Relaxed surfaces of MgNiIr (Imma)

Miller indices refer to the conventional cell with roughly a = 4.9 Å, b = 5.2 Å, c = 7.1 Å. A slab's termination, or an adsorbate's site, needn't be the most stable one. Unless it was free, the lattice is the bulk crystal's, which may come from another functional.

A (101) slab (4 Ir, 4 Mg and 4 Ni atoms), relaxed in RPBE with the first 3 atoms held:
12
Lattice="5.0645 0 0 -2.423 4.4473 0 0 0 21.9012" pbc="T T F"
Mg -1.168 2.198 10.695
Ni 1.352 0.701 11.206
Mg 1.449 3.652 11.718
Ni 1.392 3.685 7.23
Mg -1.21 2.223 7.814
Ir 0.001 0.011 9.169
Ir 1.311 2.217 9.169
Ni 0.12 4.441 9.227
Ni 0.146 1.417 13.192
Ir 2.698 1.421 13.255
Ir -1.059 3.622 13.255
Mg 1.47 3.639 14.501

A (101) slab (4 Ir, 4 Mg and 4 Ni atoms), relaxed in RPBE with the first 7 atoms held:
12
Lattice="5.0645 0 0 -2.423 4.4473 0 0 0 21.9012" pbc="T T F"
Ni 1.392 3.685 5.98
Mg -1.21 2.223 6.564
Ir 0.001 0.011 7.919
Ir 1.311 2.217 7.919
Ni 0.12 4.441 7.977
Mg -1.168 2.198 9.445
Ni 1.352 0.701 9.956
Mg 1.428 3.664 10.338
Ni 0.157 1.411 11.937
Ir 2.71 1.416 11.974
Ir -1.049 3.614 11.974
Mg 1.479 3.634 13.178

A (101) slab with H added as an adsorbate (1 H, 4 Ir, 4 Mg and 4 Ni atoms), relaxed in RPBE with the first 7 atoms held:
13
Lattice="5.0645 0 0 -2.423 4.4473 0 0 0 21.9012" pbc="T T F"
Mg 1.47 3.639 6.15
Ir 2.698 1.421 7.396
Ir -1.059 3.622 7.396
Ni 0.146 1.417 7.459
Mg 1.449 3.652 8.933
Ni 1.352 0.701 9.445
Mg -1.168 2.198 9.956
Ni 2.521 0.009 11.383
Ir 2.645 4.433 11.428
Ir 1.267 2.224 11.58
Mg 3.796 2.138 12.995
Ni 1.279 3.955 13.407
H 3.698 0.75 14.419

A (101) slab with H added as an adsorbate (1 H, 4 Ir, 4 Mg and 4 Ni atoms), relaxed in RPBE with the first 7 atoms held:
13
Lattice="5.0645 0 0 -2.423 4.4473 0 0 0 21.9012" pbc="T T F"
Ni 1.392 3.685 5.98
Mg -1.21 2.223 6.564
Ir 0.001 0.011 7.919
Ir 1.311 2.217 7.919
Ni 0.12 4.441 7.977
Mg -1.168 2.198 9.445
Ni 1.352 0.701 9.956
Mg 1.389 3.638 10.356
Ni 0.022 1.339 11.907
Ir -1.14 3.534 11.867
Ir 2.563 1.354 12.359
Mg 1.384 3.59 13.243
H 2.533 1.524 13.972
